Relaxed structures: Pnma IrGe(011) on P63/mmc Ru(0001)

2 cells of IrGe(011) on 12 of Ru(0001), with [100] along [11-20]; the film is strained by −2.5% and −2.9% in the plane and +3.1% along its normal. The learned potential PET-MAD placed the film on the substrate, for up to three pairs of terminations. DFT then relaxed up to 6 Å on each side of the interface, with the rest of the substrate held and the rest of the film rigid, and the same atoms of each slab alone.

The interface (32 Ge, 32 Ir and 72 Ru atoms), relaxed in r2SCAN+rVV10:
136
Lattice="-5.3983 0 0 0 -14.0253 0 0 0 38.4" pbc="T T F"
Ru -5.397 -12.468 7.331
Ru -2.698 -12.468 7.331
Ru -4.048 -10.131 7.331
Ru -1.349 -10.131 7.331
Ru -5.397 -7.793 7.331
Ru -2.698 -7.793 7.331
Ru -4.048 -5.455 7.331
Ru -1.349 -5.455 7.331
Ru -5.397 -3.118 7.331
Ru -2.698 -3.118 7.331
Ru -4.048 -0.78 7.331
Ru -1.349 -0.78 7.331
Ru -4.049 -13.246 9.383
Ru -1.349 -13.246 9.383
Ru -2.699 -10.908 9.383
Ru 0 -10.908 9.383
Ru -4.049 -8.571 9.383
Ru -1.349 -8.571 9.383
Ru -2.699 -6.233 9.383
Ru 0 -6.233 9.383
Ru -4.049 -3.896 9.383
Ru -1.349 -3.896 9.383
Ru -2.699 -1.558 9.383
Ru 0 -1.558 9.383
Ru -2.7 -12.468 11.534
Ru -0.001 -12.468 11.534
Ru -4.049 -10.13 11.534
Ru -1.35 -10.13 11.534
Ru -2.7 -7.793 11.534
Ru -0.001 -7.793 11.534
Ru -4.049 -5.455 11.534
Ru -1.35 -5.455 11.534
Ru -2.7 -3.118 11.534
Ru -0.001 -3.118 11.534
Ru -4.049 -0.78 11.534
Ru -1.35 -0.78 11.534
Ru -4.044 -13.233 13.682
Ru -1.348 -13.231 13.682
Ru -2.717 -10.919 13.664
Ru -0.001 -10.906 13.679
Ru -4.057 -8.558 13.657
Ru -1.362 -8.558 13.663
Ru -2.702 -6.224 13.661
Ru -0.009 -6.219 13.682
Ru -4.035 -3.886 13.672
Ru -1.352 -3.899 13.661
Ru -5.392 -1.545 13.683
Ru -2.683 -1.547 13.671
Ru -1.402 -10.149 15.745
Ru -5.388 -12.47 15.848
Ru -2.701 -12.468 15.85
Ru -4.052 -10.106 15.789
Ru -2.739 -7.759 15.77
Ru -0.023 -7.788 15.785
Ru -4.047 -5.475 15.795
Ru -1.382 -5.461 15.825
Ru -0.009 -3.157 15.761
Ru -2.642 -3.092 15.773
Ru -3.996 -0.768 15.787
Ru -1.335 -0.754 15.795
Ru -0.062 -10.799 17.805
Ru -1.47 -8.619 17.773
Ru -4.049 -8.529 17.846
Ru -3.993 -3.838 17.772
Ru -5.274 -1.635 17.757
Ru -3.995 -13.29 17.933
Ru -1.375 -13.22 17.929
Ru -2.727 -10.901 17.916
Ru -2.752 -6.263 17.941
Ru -0.032 -6.242 17.891
Ru -1.364 -3.908 17.889
Ru -2.709 -1.587 17.921
Ge -4.986 -11.863 19.831
Ge -0.355 -8.06 19.795
Ge -5.046 -4.555 19.813
Ge -0.699 -0.914 19.828
Ir -1.449 -10.159 20.207
Ir -4.061 -2.412 20.171
Ir -4.058 -9.687 20.384
Ir -1.474 -6.019 20.368
Ir -4.071 -6.591 20.666
Ir -1.435 -3.06 20.678
Ir -1.544 -12.955 20.779
Ir -4.176 -13.732 20.956
Ge -2.441 -8.175 21.624
Ge -3.06 -4.552 21.703
Ge -3.166 -11.507 21.8
Ge -2.44 -1.133 21.82
Ge -5.156 -9.794 22.646
Ge -0.38 -6.303 22.635
Ge -5.15 -2.798 22.586
Ge -0.355 -13.337 22.862
Ir -1.433 -11.31 23.636
Ir -4.098 -7.79 23.651
Ir -1.408 -4.31 23.662
Ir -4.097 -0.871 23.693
Ir -1.4 -8.254 23.861
Ir -4.117 -4.735 23.907
Ir -4.127 -11.727 24.036
Ir -1.39 -1.287 24.026
Ge -2.447 -13.283 24.93
Ge -3.071 -9.72 24.923
Ge -2.439 -6.259 24.909
Ge -3.101 -2.788 24.946
Ge -0.403 -11.513 25.921
Ge -5.128 -8.011 25.921
Ge -0.403 -4.5 25.921
Ge -5.128 -0.998 25.921
Ir -4.096 -13.009 26.858
Ir -1.437 -9.499 26.856
Ir -4.096 -5.997 26.858
Ir -1.437 -2.486 26.856
Ir -1.396 -13.457 27.151
Ir -4.137 -9.951 27.158
Ir -1.396 -6.444 27.151
Ir -4.137 -2.938 27.158
Ge -2.471 -11.466 28.129
Ge -3.059 -7.96 28.133
Ge -2.471 -4.453 28.129
Ge -3.059 -0.947 28.133
Ge -5.119 -13.178 29.106
Ge -0.414 -9.668 29.106
Ge -5.119 -6.165 29.106
Ge -0.414 -2.655 29.106
Ir -4.084 -11.138 30.093
Ir -1.446 -7.631 30.098
Ir -4.084 -4.125 30.093
Ir -1.446 -0.618 30.098
Ir -1.365 -11.699 30.282
Ir -4.165 -8.195 30.286
Ir -1.365 -4.687 30.282
Ir -4.165 -1.182 30.286
Ge -3.204 -13.15 31.082
Ge -2.331 -9.646 31.078
Ge -3.204 -6.138 31.082
Ge -2.331 -2.633 31.078

The strained slab of Pnma IrGe(011) alone (32 Ge and 32 Ir atoms), relaxed in r2SCAN+rVV10:
64
Lattice="-5.3983 0 0 0 -14.0253 0 0 0 25.6" pbc="T T F"
Ge -5.078 -11.7 7.07
Ge -0.468 -8.193 7.068
Ge -5.078 -4.687 7.07
Ge -0.468 -1.18 7.068
Ir -1.506 -13.159 7.896
Ir -4.04 -9.652 7.896
Ir -1.506 -6.146 7.896
Ir -4.04 -2.639 7.896
Ir -1.367 -10.191 8.15
Ir -1.367 -3.179 8.15
Ir -4.18 -13.698 8.151
Ir -4.18 -6.686 8.151
Ge -3.11 -11.661 9.086
Ge -2.437 -8.155 9.086
Ge -3.11 -4.648 9.086
Ge -2.437 -1.142 9.086
Ge -0.397 -13.311 10.073
Ge -5.151 -9.805 10.072
Ge -0.397 -6.299 10.073
Ge -5.151 -2.792 10.072
Ir -1.444 -11.317 11.067
Ir -4.103 -7.811 11.067
Ir -1.444 -4.304 11.067
Ir -4.103 -0.799 11.067
Ir -4.138 -11.752 11.329
Ir -1.409 -8.246 11.328
Ir -4.138 -4.739 11.329
Ir -1.409 -1.233 11.328
Ge -2.448 -13.269 12.306
Ge -3.1 -9.763 12.308
Ge -2.448 -6.257 12.306
Ge -3.1 -2.751 12.308
Ge -0.41 -11.529 13.303
Ge -5.135 -8.027 13.303
Ge -0.41 -4.517 13.303
Ge -5.135 -1.014 13.303
Ir -4.103 -13.025 14.239
Ir -1.444 -9.515 14.238
Ir -4.103 -6.013 14.239
Ir -1.444 -2.502 14.238
Ir -1.403 -13.473 14.533
Ir -4.144 -9.967 14.539
Ir -1.403 -6.46 14.533
Ir -4.144 -2.954 14.539
Ge -2.478 -11.482 15.511
Ge -3.066 -7.976 15.515
Ge -2.478 -4.469 15.511
Ge -3.066 -0.963 15.515
Ge -5.126 -13.194 16.488
Ge -0.421 -9.684 16.487
Ge -5.127 -6.181 16.488
Ge -0.421 -2.671 16.487
Ir -4.091 -11.154 17.475
Ir -1.453 -7.647 17.48
Ir -4.091 -4.141 17.475
Ir -1.453 -0.634 17.48
Ir -1.372 -11.716 17.664
Ir -4.172 -8.211 17.668
Ir -1.373 -4.703 17.664
Ir -4.172 -1.198 17.668
Ge -3.211 -13.166 18.464
Ge -2.338 -9.662 18.459
Ge -3.211 -6.154 18.464
Ge -2.338 -2.649 18.459
